Relaxed point defects in InNaS2 (R-3m)

Each is one defect in a periodic cell, named by the atoms that it adds and removes. Nearby atoms may have rearranged, and its site needn't be the most stable one. Unless it was free, the lattice is the bulk crystal's, which may come from another functional.

Na in place of one S atom (In12Na13S23, charge +1), relaxed in r2SCAN:
48
Lattice="-7.6434 2.2065 -6.6346 -1.9109 -7.7226 -6.6346 -9.5543 1.1032 6.6346" pbc="T T T"
Na -9.913 -2.929 -10.193
Na -8.44 -4.82 -8.969
S -5.865 -5.517 -8.026
S -7.701 -2.352 -8.001
S -11.455 -2.34 -8.024
In -15.327 -4.437 -6.577
In -9.588 -1.155 -6.594
In -7.665 2.182 -6.561
In -11.621 -4.414 -6.472
In -7.428 -4.361 -6.168
S -11.501 -0.066 -5.156
S -3.883 -6.65 -5.148
S -7.671 -6.641 -5.115
S -9.568 -3.406 -5.127
S -13.455 -3.32 -5.087
S -7.676 -0.079 -5.138
S -17.311 -3.4 -5.007
S -5.58 -3.244 -5.006
Na -5.557 0.621 -3.485
Na -9.682 1.003 -3.359
Na -9.61 -5.602 -3.285
Na -13.356 -5.545 -3.275
Na -11.494 -2.24 -3.271
Na -15.286 -2.141 -3.329
Na -13.444 1.071 -3.324
Na -5.783 -5.564 -3.247
Na -7.677 -2.249 -3.212
Na -3.728 -2.174 -3.209
S -13.426 -1.133 -1.452
S -9.589 -1.137 -1.522
S -11.442 2.213 -1.481
S -7.692 -4.479 -1.388
S -11.453 -4.44 -1.396
S -5.708 -1.186 -1.449
S -1.893 -1.127 -1.395
S -15.311 2.183 -1.403
In -7.688 0.604 -0.544
In -11.41 0.007 -0.088
In -13.346 -3.325 -0.027
In -3.892 -0.052 0.041
In -15.279 -0.004 0
In -9.528 -3.255 0.061
In -5.845 -3.285 0.091
S -11.475 -2.116 1.415
S -13.307 1.06 1.407
S -9.573 1.116 1.438
S -7.7 -2.246 1.498
Na -9.531 -1.091 3.306

Na in place of one S atom (In12Na13S23, charge +3), loosely relaxed in r2SCAN:
48
Lattice="-7.6434 2.2065 -6.6346 -1.9109 -7.7226 -6.6346 -9.5543 1.1032 6.6346" pbc="T T T"
Na -9.573 -3 -10.177
S -5.834 -5.487 -8.063
S -11.424 -2.305 -8.092
S -7.678 -2.324 -8.066
Na -9.579 -5.469 -8.031
In -9.544 -1.117 -6.656
In -15.356 -4.407 -6.644
In -7.664 2.193 -6.631
In -11.771 -4.241 -6.39
In -7.337 -4.242 -6.345
S -7.727 -6.583 -5.271
S -9.564 -3.407 -5.266
S -11.555 -0.054 -5.269
S -3.838 -6.609 -5.175
S -7.642 -0.028 -5.184
S -17.285 -3.359 -5.129
S -13.535 -3.267 -5.058
S -5.564 -3.216 -5.051
Na -9.794 0.962 -3.571
Na -5.481 0.941 -3.537
Na -13.362 -5.532 -3.286
Na -9.565 -5.526 -3.31
Na -5.715 -5.517 -3.317
Na -11.475 -2.205 -3.3
Na -7.635 -2.193 -3.321
Na -3.732 -2.151 -3.275
Na -13.382 1.092 -3.303
Na -15.36 -2.246 -3.224
S -11.455 -4.407 -1.483
S -13.384 -1.106 -1.492
S -1.91 -1.108 -1.462
S -9.442 -1.01 -1.516
S -5.79 -1.024 -1.466
S -15.281 2.206 -1.484
S -11.326 2.256 -1.513
S -7.649 -4.416 -1.446
In -5.769 -3.329 -0.05
In -11.423 0.023 -0.134
In -9.582 -3.368 -0.009
In -13.305 -3.291 -0.032
In -15.234 0.048 -0.031
In -3.821 0.013 -0.023
In -7.643 -0.338 0.222
S -9.457 1.16 1.3
S -11.398 -2.115 1.37
S -13.264 1.121 1.368
S -7.683 -2.355 1.564
Na -9.557 -1.087 3.344

Na in place of one S atom (In12Na13S23, charge -1), relaxed in r2SCAN:
48
Lattice="-7.6434 2.2065 -6.6346 -1.9109 -7.7226 -6.6346 -9.5543 1.1032 6.6346" pbc="T T T"
Na -9.24 -2.839 -10.058
Na -10.393 -5.042 -8.904
S -7.55 -1.893 -8.178
S -5.493 -5.64 -8.115
S -11.304 -2.457 -8.075
In -7.842 -4.582 -6.899
In -15.307 -4.414 -6.595
In -3.828 -4.426 -6.603
In -9.491 -1.18 -6.616
In -5.694 -1.134 -6.601
In -7.628 2.175 -6.521
In -11.608 -4.283 -6.209
S -5.747 -3.346 -5.23
S -11.55 -0.128 -5.25
S -7.505 -6.737 -5.07
S -17.195 -3.314 -5.051
S -13.554 -3.223 -5.083
S -7.603 -0.01 -5.058
S -3.708 -6.693 -4.968
S -9.654 -3.229 -4.988
Na -9.842 0.638 -3.494
Na -9.453 -5.549 -3.359
Na -5.717 -5.504 -3.358
Na -3.77 -2.281 -3.361
Na -7.595 -2.246 -3.302
Na -5.521 1.01 -3.291
Na -13.429 1.071 -3.334
Na -13.343 -5.61 -3.238
Na -11.602 -2.306 -3.239
Na -15.321 -2.158 -3.195
S -9.701 -1.264 -1.584
S -5.555 -1.253 -1.608
S -7.59 -4.464 -1.454
S -13.36 -1.064 -1.472
S -11.42 -4.48 -1.358
S -11.25 2.229 -1.439
S -15.223 2.264 -1.393
S -1.883 -1.135 -1.332
In -7.594 0.279 -0.322
In -11.374 0.018 -0.067
In -9.539 -3.299 -0.012
In -5.827 -3.232 -0.027
In -3.825 -0.023 0.049
S -11.482 -2.13 1.411
S -7.707 -2.118 1.354
S -13.322 1.103 1.427
S -9.634 1.197 1.582
Na -9.466 -0.928 3.301

Na in place of one S atom (In12Na13S23, charge -3), relaxed in r2SCAN:
48
Lattice="-7.6434 2.2065 -6.6346 -1.9109 -7.7226 -6.6346 -9.5543 1.1032 6.6346" pbc="T T T"
In -9.546 -5.522 -13.098
Na -9.382 -2.797 -10.017
Na -9.951 -5.335 -9.084
S -11.379 -2.058 -8.267
S -5.472 -5.641 -8.105
S -7.587 -1.915 -8.134
In -7.902 -4.553 -6.777
In -15.224 -4.44 -6.656
In -11.28 -4.497 -6.553
In -3.845 -4.396 -6.595
In -9.57 -1.172 -6.588
In -5.728 -1.122 -6.578
S -13.449 -3.307 -5.211
S -5.753 -3.328 -5.2
S -11.603 -0.096 -5.216
S -7.477 -6.7 -4.982
S -17.208 -3.299 -5.001
S -7.602 0.079 -4.956
S -3.696 -6.663 -4.897
S -9.496 -3.071 -4.889
Na -9.532 -5.509 -3.393
Na -3.75 -2.167 -3.38
Na -9.985 0.718 -3.432
Na -13.307 -5.555 -3.275
Na -5.668 -5.517 -3.277
Na -11.612 -2.324 -3.311
Na -15.285 -2.189 -3.277
Na -13.522 1.04 -3.349
Na -5.391 0.994 -3.301
Na -7.564 -2.154 -3.235
S -9.754 -1.258 -1.6
S -5.544 -1.179 -1.602
S -11.623 2.068 -1.62
S -7.644 -4.448 -1.491
S -13.413 -1.113 -1.47
S -11.422 -4.479 -1.339
S -15.283 2.281 -1.346
S -1.878 -1.093 -1.248
In -7.644 0.245 -0.187
In -5.73 -3.326 -0.125
In -11.362 0.053 -0.055
In -9.534 -3.286 -0.015
In -3.875 -0.01 0.064
S -7.668 -2.209 1.342
S -11.485 -2.14 1.392
S -13.352 1.088 1.431
S -9.696 0.983 1.718
Na -9.476 -1.029 3.358

Na in place of one S atom (In12Na13S23, charge +2, atomic moments summing to 0.4 μB), loosely relaxed in r2SCAN:
48
Lattice="-7.6434 2.2065 -6.6346 -1.9109 -7.7226 -6.6346 -9.5543 1.1032 6.6346" pbc="T T T"
Na -9.841 -2.882 -10.175
Na -8.544 -4.934 -8.913
S -11.484 -2.242 -8.07
S -5.899 -5.507 -8.036
S -7.717 -2.356 -8.043
In -15.315 -4.434 -6.611
In -11.536 -4.424 -6.599
In -13.427 -1.126 -6.611
In -9.584 -1.122 -6.612
In -7.678 2.181 -6.582
In -7.458 -4.304 -6.217
S -3.876 -6.605 -5.164
S -13.399 -3.344 -5.161
S -7.659 -0.059 -5.163
S -11.526 -0.037 -5.191
S -7.697 -6.612 -5.149
S -9.573 -3.358 -5.149
S -17.307 -3.375 -5.027
S -5.601 -3.23 -5.039
Na -5.501 0.657 -3.547
Na -9.705 1.017 -3.401
Na -13.361 -5.528 -3.294
Na -9.609 -5.544 -3.286
Na -5.764 -5.54 -3.261
Na -15.278 -2.203 -3.336
Na -11.486 -2.234 -3.302
Na -7.683 -2.222 -3.257
Na -3.744 -2.156 -3.254
Na -13.413 1.096 -3.302
S -13.43 -1.134 -1.506
S -9.545 -1.089 -1.517
S -11.447 2.214 -1.523
S -7.703 -4.451 -1.391
S -11.479 -4.436 -1.423
S -5.774 -1.093 -1.445
S -1.926 -1.107 -1.431
S -15.315 2.206 -1.432
In -11.443 0.016 -0.131
In -13.355 -3.297 -0.031
In -9.581 -3.322 0.023
In -7.687 -0.062 0.037
In -15.268 0.015 -0.036
In -3.856 -0.018 0.026
S -11.439 -2.111 1.374
S -13.28 1.075 1.373
S -9.549 1.103 1.41
S -7.687 -2.211 1.48
Na -9.561 -1.087 3.342

Na in place of one S atom (In12Na13S23, charge -2, atomic moments summing to 0.7 μB), loosely relaxed in r2SCAN:
48
Lattice="-7.6434 2.2065 -6.6346 -1.9109 -7.7226 -6.6346 -9.5543 1.1032 6.6346" pbc="T T T"
In -9.548 -5.528 -13.12
Na -9.348 -2.792 -10.008
Na -10.008 -5.31 -9.098
S -11.377 -2.212 -8.181
S -5.479 -5.632 -8.109
S -7.576 -1.891 -8.14
In -7.871 -4.551 -6.843
In -15.247 -4.437 -6.633
In -3.838 -4.402 -6.594
In -9.542 -1.155 -6.585
In -5.717 -1.12 -6.583
In -11.368 -4.441 -6.455
S -13.436 -3.31 -5.203
S -5.762 -3.332 -5.214
S -11.588 -0.096 -5.226
S -7.513 -6.708 -5.025
S -17.207 -3.307 -5.008
S -7.625 0.056 -4.98
S -3.714 -6.662 -4.933
S -9.581 -3.145 -4.95
Na -9.505 -5.516 -3.36
Na -3.776 -2.226 -3.353
Na -9.975 0.703 -3.438
Na -13.316 -5.564 -3.261
Na -5.699 -5.507 -3.317
Na -11.61 -2.314 -3.282
Na -15.287 -2.179 -3.269
Na -7.598 -2.205 -3.277
Na -5.404 0.983 -3.308
Na -13.468 1.072 -3.312
S -9.719 -1.249 -1.586
S -5.582 -1.197 -1.594
S -11.478 2.14 -1.553
S -7.629 -4.455 -1.468
S -13.395 -1.096 -1.473
S -15.264 2.276 -1.355
S -11.418 -4.472 -1.337
S -1.891 -1.102 -1.286
In -7.638 0.247 -0.199
In -5.749 -3.306 -0.096
In -11.379 0.033 -0.063
In -9.531 -3.289 -0.001
In -3.861 -0.009 0.059
S -7.668 -2.179 1.357
S -11.481 -2.133 1.407
S -13.338 1.083 1.431
S -9.675 1.07 1.666
Na -9.472 -0.983 3.335

In in place of one S atom (In13Na12S23, charge +1), loosely relaxed in r2SCAN:
48
Lattice="-7.6434 2.2065 -6.6346 -1.9109 -7.7226 -6.6346 -9.5543 1.1032 6.6346" pbc="T T T"
Na -9.523 -3.082 -10.065
S -5.493 -5.556 -8.16
S -7.563 -1.964 -8.168
S -11.454 -2.271 -8.12
In -9.39 -5.45 -7.867
In -7.308 -4.203 -6.773
In -15.351 -4.398 -6.639
In -9.541 -1.117 -6.638
In -7.684 2.184 -6.603
In -11.731 -4.344 -6.473
S -7.723 -6.697 -5.253
S -9.666 -3.336 -5.24
S -5.675 -3.271 -5.184
S -11.524 -0.033 -5.21
S -3.831 -6.623 -5.125
S -17.261 -3.347 -5.11
S -13.505 -3.29 -5.11
S -7.649 -0.007 -5.132
Na -9.513 -5.491 -3.371
Na -5.757 -5.516 -3.359
Na -7.659 -2.229 -3.358
Na -9.691 1.017 -3.393
Na -5.511 1.013 -3.439
Na -13.309 -5.575 -3.303
Na -11.511 -2.231 -3.32
Na -3.796 -2.195 -3.313
Na -13.42 1.079 -3.325
Na -15.337 -2.224 -3.246
S -11.4 -4.449 -1.467
S -7.619 -4.402 -1.453
S -9.555 -1.152 -1.478
S -13.369 -1.097 -1.486
S -5.78 -1.071 -1.498
S -11.481 2.234 -1.475
S -15.278 2.286 -1.468
S -1.949 -1.12 -1.429
In -11.474 -0.006 -0.074
In -9.576 -3.378 -0.008
In -13.279 -3.322 -0.025
In -5.739 -3.31 -0.027
In -3.83 0.02 -0.002
In -15.247 0.094 -0.03
In -7.727 -0.263 0.138
S -11.452 -2.177 1.425
S -13.338 1.099 1.424
S -7.694 -2.318 1.512
S -9.615 1.075 1.477
Na -9.57 -1.006 3.324

In in place of one S atom (In13Na12S23, charge +3), loosely relaxed in r2SCAN:
48
Lattice="-7.6434 2.2065 -6.6346 -1.9109 -7.7226 -6.6346 -9.5543 1.1032 6.6346" pbc="T T T"
Na -9.568 -3.059 -10.16
S -5.803 -5.484 -8.061
S -11.436 -2.279 -8.096
S -7.654 -2.292 -8.069
In -9.56 -5.486 -8.016
In -9.54 -1.102 -6.661
In -15.367 -4.405 -6.648
In -11.79 -4.233 -6.42
In -7.313 -4.227 -6.372
S -7.725 -6.582 -5.283
S -9.562 -3.409 -5.282
S -11.54 -0.045 -5.251
S -3.844 -6.606 -5.182
S -7.645 -0.03 -5.193
S -17.278 -3.357 -5.142
S -13.528 -3.263 -5.057
S -5.566 -3.214 -5.049
Na -9.753 0.988 -3.54
Na -5.524 0.963 -3.516
Na -13.369 -5.525 -3.289
Na -9.556 -5.52 -3.311
Na -5.713 -5.513 -3.318
Na -11.482 -2.202 -3.299
Na -7.633 -2.19 -3.32
Na -3.728 -2.148 -3.291
Na -13.386 1.087 -3.301
Na -15.366 -2.25 -3.228
S -11.456 -4.414 -1.491
S -13.384 -1.107 -1.488
S -9.466 -1.054 -1.499
S -1.911 -1.105 -1.475
S -5.776 -1.05 -1.465
S -15.291 2.213 -1.49
S -11.373 2.256 -1.503
S -7.641 -4.412 -1.447
In -11.442 0.012 -0.119
In -9.587 -3.378 -0.014
In -13.296 -3.292 -0.025
In -5.768 -3.327 -0.03
In -3.809 0.009 -0.023
In -0.026 -0.012 0
In -15.233 0.056 -0.028
In -7.647 -0.356 0.197
S -9.461 1.16 1.293
S -11.398 -2.129 1.387
S -13.276 1.127 1.381
S -7.677 -2.351 1.567
Na -9.557 -1.094 3.343

In in place of one S atom (In13Na12S23, charge -1), loosely relaxed in r2SCAN:
48
Lattice="-7.6434 2.2065 -6.6346 -1.9109 -7.7226 -6.6346 -9.5543 1.1032 6.6346" pbc="T T T"
Na -9.501 -3.078 -10.169
In -9.554 -5.414 -8.317
S -5.578 -5.581 -8.161
S -11.417 -2.111 -8.207
S -7.622 -2.056 -8.172
In -15.279 -4.423 -6.72
In -13.33 -1.15 -6.694
In -7.689 -4.35 -6.564
In -9.545 -1.127 -6.629
In -11.39 -4.45 -6.455
S -3.821 -6.602 -5.167
S -13.381 -3.361 -5.213
S -17.184 -3.31 -5.225
S -5.742 -3.304 -5.198
S -11.527 0.004 -5.219
S -7.621 0.031 -5.201
S -7.665 -6.764 -5.035
S -9.565 -3.064 -4.915
Na -9.698 1.015 -3.478
Na -5.579 1.065 -3.466
Na -9.532 -5.455 -3.354
Na -13.337 -5.561 -3.309
Na -5.681 -5.543 -3.3
Na -15.328 -2.307 -3.255
Na -11.529 -2.165 -3.287
Na -3.815 -2.164 -3.348
Na -7.595 -2.117 -3.301
Na -13.421 1.028 -3.283
S -11.415 -4.411 -1.496
S -7.589 -4.38 -1.518
S -13.383 -1.122 -1.495
S -11.575 2.141 -1.531
S -15.296 2.251 -1.498
S -1.944 -1.097 -1.423
S -9.465 -1.021 -1.391
S -5.82 -1.004 -1.406
In -9.547 -3.339 -0.062
In -15.301 0.024 -0.057
In -13.39 -3.321 -0.048
In -11.458 0.043 -0.04
In -3.846 0.05 0.004
In -7.665 -0.206 0.353
S -11.481 -2.185 1.361
S -13.382 1.083 1.419
S -7.654 -2.405 1.529
S -9.6 0.919 1.659
Na -9.6 -1.122 3.375
In -9.564 1.099 6.621

In in place of one S atom (In13Na12S23, charge -3), relaxed in r2SCAN:
48
Lattice="-7.6434 2.2065 -6.6346 -1.9109 -7.7226 -6.6346 -9.5543 1.1032 6.6346" pbc="T T T"
Na -9.527 -3.181 -10.072
S -5.6 -5.563 -8.16
In -9.572 -5.523 -8.221
S -11.413 -2.072 -8.201
S -7.62 -2.062 -8.163
In -15.273 -4.416 -6.73
In -9.553 -1.153 -6.621
In -7.71 -4.454 -6.47
In -11.417 -4.44 -6.463
S -3.782 -6.61 -5.183
S -17.158 -3.285 -5.243
S -13.42 -3.294 -5.224
S -5.728 -3.307 -5.184
S -11.512 -0.026 -5.192
S -7.613 0.029 -5.194
S -7.408 -6.723 -4.87
S -9.535 -3.063 -4.875
Na -9.531 -5.507 -3.41
Na -3.758 -2.171 -3.36
Na -9.711 1.014 -3.446
Na -5.611 1.058 -3.436
Na -13.413 -5.526 -3.284
Na -15.339 -2.232 -3.291
Na -11.567 -2.206 -3.309
Na -7.589 -2.078 -3.251
Na -13.428 1.021 -3.303
Na -5.594 -5.527 -3.245
S -5.586 -1.129 -1.565
S -11.432 -4.448 -1.503
S -7.6 -4.384 -1.543
S -9.703 -1.171 -1.53
S -13.409 -1.121 -1.487
S -11.604 2.111 -1.521
S -15.305 2.257 -1.499
S -1.911 -1.105 -1.396
In -9.55 -3.293 -0.101
In -5.686 -3.284 -0.118
In -13.393 -3.33 -0.046
In -15.313 -0.005 -0.049
In -11.413 0.029 -0.001
In -3.859 0.027 0.013
In -7.635 0.058 0.165
S -11.497 -2.235 1.401
S -7.648 -2.248 1.406
S -13.423 1.09 1.405
S -9.774 0.978 1.765
Na -9.576 -1.13 3.346
In -9.562 1.103 6.615

In in place of one S atom (In13Na12S23, charge +2, atomic moments summing to 0.6 μB), loosely relaxed in r2SCAN:
48
Lattice="-7.6434 2.2065 -6.6346 -1.9109 -7.7226 -6.6346 -9.5543 1.1032 6.6346" pbc="T T T"
Na -9.553 -3.047 -10.131
In -9.429 -5.459 -8.054
S -5.667 -5.524 -8.111
S -11.443 -2.273 -8.105
S -7.615 -2.137 -8.113
In -15.355 -4.41 -6.646
In -9.537 -1.105 -6.644
In -7.673 2.189 -6.618
In -7.39 -4.26 -6.518
In -11.743 -4.269 -6.441
S -7.712 -6.66 -5.236
S -3.831 -6.614 -5.156
S -9.622 -3.343 -5.225
S -11.526 -0.032 -5.238
S -7.646 -0.014 -5.166
S -17.267 -3.35 -5.124
S -13.517 -3.277 -5.082
S -5.644 -3.253 -5.123
Na -9.72 1.005 -3.46
Na -5.507 0.966 -3.508
Na -13.343 -5.549 -3.3
Na -9.533 -5.501 -3.328
Na -5.729 -5.52 -3.331
Na -11.491 -2.212 -3.307
Na -7.647 -2.199 -3.327
Na -3.774 -2.177 -3.312
Na -13.391 1.085 -3.306
Na -15.353 -2.242 -3.228
S -11.437 -4.43 -1.479
S -13.376 -1.104 -1.491
S -9.5 -1.102 -1.473
S -5.777 -1.053 -1.475
S -1.932 -1.111 -1.457
S -15.288 2.245 -1.483
S -11.423 2.257 -1.474
S -7.631 -4.408 -1.444
In -11.453 0.008 -0.105
In -9.585 -3.372 -0.01
In -13.311 -3.311 -0.032
In -5.756 -3.321 -0.017
In -3.815 0.019 -0.007
In -15.252 0.064 -0.038
In -7.665 -0.315 0.183
S -11.436 -2.142 1.396
S -13.301 1.098 1.393
S -9.498 1.137 1.351
S -7.684 -2.341 1.55
Na -9.566 -1.057 3.333

In in place of one S atom (In13Na12S23, charge -2, atomic moments summing to 0.6 μB), relaxed in r2SCAN:
48
Lattice="-7.6434 2.2065 -6.6346 -1.9109 -7.7226 -6.6346 -9.5543 1.1032 6.6346" pbc="T T T"
Na -9.515 -3.147 -10.101
S -5.582 -5.574 -8.16
In -9.557 -5.506 -8.225
S -11.422 -2.091 -8.205
S -7.612 -2.046 -8.165
In -15.267 -4.419 -6.722
In -9.554 -1.134 -6.626
In -11.398 -4.429 -6.455
In -7.696 -4.373 -6.532
S -3.803 -6.609 -5.173
S -17.168 -3.295 -5.226
S -13.399 -3.316 -5.21
S -5.735 -3.302 -5.195
S -11.518 -0.009 -5.2
S -7.614 0.029 -5.192
S -7.561 -6.748 -4.986
S -9.546 -3.056 -4.889
Na -9.696 1.006 -3.46
Na -9.532 -5.482 -3.384
Na -5.594 1.067 -3.441
Na -13.363 -5.547 -3.305
Na -5.661 -5.547 -3.295
Na -15.329 -2.252 -3.276
Na -11.535 -2.177 -3.279
Na -3.802 -2.163 -3.349
Na -7.581 -2.112 -3.273
Na -13.431 1.028 -3.3
S -11.426 -4.44 -1.495
S -7.595 -4.396 -1.527
S -13.395 -1.118 -1.487
S -9.598 -1.128 -1.464
S -5.693 -1.095 -1.484
S -11.578 2.124 -1.53
S -15.293 2.258 -1.493
S -1.93 -1.099 -1.413
In -9.549 -3.32 -0.076
In -5.692 -3.316 -0.083
In -13.387 -3.328 -0.045
In -15.301 0.018 -0.05
In -11.441 0.028 -0.019
In -3.851 0.035 0.008
In -7.669 -0.05 0.198
S -7.657 -2.289 1.445
S -11.497 -2.217 1.392
S -13.401 1.091 1.418
S -9.681 0.942 1.697
Na -9.59 -1.117 3.362
In -9.562 1.098 6.62

In in place of one Na atom (In24Na22S46, charge +2), relaxed in r2SCAN:
92
Lattice="-11.4652 2.2065 -6.6346 0 -2.2065 -13.2692 -9.5543 -9.9291 0" pbc="T T T"
S -19.092 -8.86 -18.492
S -11.462 -2.201 -18.515
Na -15.307 -11.019 -16.584
Na -17.204 -7.728 -16.58
Na -13.367 -7.701 -16.581
Na -15.277 -4.407 -16.6
Na -11.464 -4.379 -16.577
Na -9.57 -1.1 -16.583
S -5.693 -3.312 -14.756
S -17.226 -9.955 -14.667
S -13.386 -9.939 -14.723
S -15.288 -6.618 -14.73
S -11.469 -6.604 -14.737
S -7.644 -6.61 -14.735
S -13.39 -3.275 -14.682
S -9.541 -3.272 -14.68
S -11.468 -0.003 -14.66
In -15.292 -8.808 -13.254
In -11.458 -8.815 -13.28
In -7.647 -8.822 -13.279
In -17.204 -5.528 -13.271
In -13.37 -5.52 -13.261
In -9.558 -5.525 -13.26
In -5.725 -5.531 -13.286
In -7.577 -2.252 -13.298
In -19.111 -8.83 -13.22
In -11.47 -2.213 -13.225
In -3.884 -2.16 -13.242
S -11.477 -11.067 -11.859
S -3.792 -4.386 -11.873
S -17.201 -7.712 -11.794
S -13.372 -7.732 -11.804
S -9.548 -7.735 -11.804
S -5.731 -7.722 -11.811
S -15.296 -4.396 -11.812
S -11.462 -4.413 -11.793
S -7.63 -4.402 -11.817
S -5.769 -1.099 -11.784
S -13.284 -1.054 -11.635
S -9.651 -1.049 -11.638
Na -9.551 -9.958 -9.963
Na -19.078 -6.559 -9.955
Na -15.274 -6.625 -9.957
Na -11.461 -6.639 -9.956
Na -7.654 -6.638 -9.959
Na -9.508 -3.34 -9.964
Na -5.709 -3.322 -9.953
Na -1.896 -3.308 -9.957
In -11.464 0 -9.954
Na -13.358 -9.934 -9.936
Na -13.402 -3.372 -9.95
Na -7.587 0.021 -9.945
S -11.462 -2.094 -8.269
S -9.645 1.054 -8.269
S -15.28 -8.814 -8.088
S -7.689 -8.85 -8.051
S -17.185 -5.536 -8.092
S -13.356 -5.529 -8.083
S -9.578 -5.481 -8.121
S -5.767 -5.543 -8.125
S -15.283 -2.218 -8.112
S -7.627 -2.194 -8.114
S -11.424 -8.847 -8.04
S -3.791 -2.238 -8.039
In -9.547 -7.651 -6.664
In -3.899 -4.462 -6.671
In -7.652 -4.395 -6.66
In -13.373 -1.1 -6.686
In -9.55 -1.096 -6.688
In -17.119 -7.675 -6.599
In -13.365 -7.74 -6.61
In -11.471 -4.484 -6.607
In -15.278 -4.4 -6.634
In -5.732 -1.103 -6.634
In -1.912 -1.11 -6.581
S -7.663 -6.607 -5.188
S -13.328 -3.286 -5.219
S -9.594 -3.288 -5.231
S -5.737 -3.323 -5.18
S -7.672 0.032 -5.228
S -3.836 -0.012 -5.156
S -11.44 -6.653 -5.149
S -15.25 -6.594 -5.147
S -9.554 -10.039 -5.002
Na -11.508 -8.792 -3.305
Na -9.558 -5.493 -3.312
Na -5.745 -5.522 -3.312
Na -7.659 -2.198 -3.331
Na -3.875 -2.228 -3.324
S -1.81 -1.157 -1.633
S -9.554 -7.72 -1.478
In -9.548 -9.919 -0.045

One Na vacancy (In23Na22S46, charge -1), relaxed in r2SCAN:
91
Lattice="-11.4652 2.2065 -6.6346 0 -2.2065 -13.2692 -9.5543 -9.9291 0" pbc="T T T"
S -19.122 -8.813 -18.424
S -11.469 -2.209 -18.415
Na -17.192 -7.726 -16.592
Na -13.379 -7.727 -16.588
Na -15.299 -4.42 -16.578
Na -11.466 -4.422 -16.594
Na -9.557 -1.103 -16.587
S -17.188 -9.916 -14.758
S -13.365 -3.324 -14.751
S -9.563 -3.324 -14.752
S -11.463 0.004 -14.759
S -13.368 -9.929 -14.739
S -15.284 -6.62 -14.733
S -11.462 -6.626 -14.733
S -7.638 -6.624 -14.73
S -5.739 -3.311 -14.729
In -19.118 -8.83 -13.268
In -15.286 -8.834 -13.279
In -11.467 -8.831 -13.267
In -7.646 -8.832 -13.267
In -17.197 -5.514 -13.263
In -13.374 -5.512 -13.273
In -9.553 -5.511 -13.273
In -5.734 -5.509 -13.26
In -11.464 -2.191 -13.267
In -7.658 -2.196 -13.281
In -3.808 -2.218 -13.258
S -11.457 -11.018 -11.788
S -17.195 -7.726 -11.809
S -13.381 -7.719 -11.81
S -9.557 -7.716 -11.807
S -5.738 -7.725 -11.806
S -15.28 -4.417 -11.805
S -11.464 -4.412 -11.806
S -7.652 -4.412 -11.8
S -3.833 -4.428 -11.78
S -13.389 -1.111 -11.846
S -9.534 -1.113 -11.85
S -5.728 -1.102 -11.81
Na -13.389 -9.925 -9.957
Na -19.149 -6.688 -9.951
Na -15.297 -6.623 -9.954
Na -11.467 -6.613 -9.956
Na -7.643 -6.612 -9.953
Na -13.334 -3.241 -9.953
Na -7.721 0.003 -9.956
Na -9.553 -9.916 -9.946
Na -5.744 -3.3 -9.947
Na -1.91 -3.312 -9.949
Na -9.594 -3.246 -9.947
S -15.295 -8.83 -8.103
S -11.48 -8.823 -8.122
S -7.621 -8.823 -8.116
S -17.205 -5.514 -8.1
S -13.384 -5.514 -8.108
S -9.546 -5.524 -8.095
S -5.723 -5.509 -8.089
S -15.29 -2.203 -8.095
S -11.466 -2.231 -8.053
S -7.645 -2.211 -8.094
S -3.828 -2.191 -8.117
S -9.542 1.111 -8.059
In -17.222 -7.737 -6.632
In -13.378 -7.721 -6.65
In -9.554 -7.737 -6.643
In -15.289 -4.414 -6.641
In -11.467 -4.398 -6.627
In -7.643 -4.415 -6.621
In -3.799 -4.399 -6.639
In -13.369 -1.098 -6.637
In -9.566 -1.099 -6.638
In -5.733 -1.103 -6.635
In -1.901 -1.107 -6.632
In -11.468 2.191 -6.639
S -9.556 -9.903 -5.217
S -15.298 -6.625 -5.182
S -11.475 -6.61 -5.176
S -7.637 -6.622 -5.162
S -13.4 -3.312 -5.154
S -5.726 -3.307 -5.167
S -7.639 -0.015 -5.153
S -3.821 0.005 -5.176
S -9.541 -3.311 -5.149
Na -11.43 -8.882 -3.321
Na -9.552 -5.518 -3.316
Na -5.72 -5.517 -3.316
Na -7.633 -2.209 -3.315
Na -3.747 -2.208 -3.319
Na -5.721 1.1 -3.323
S -9.555 -7.723 -1.464
S -1.933 -1.093 -1.421
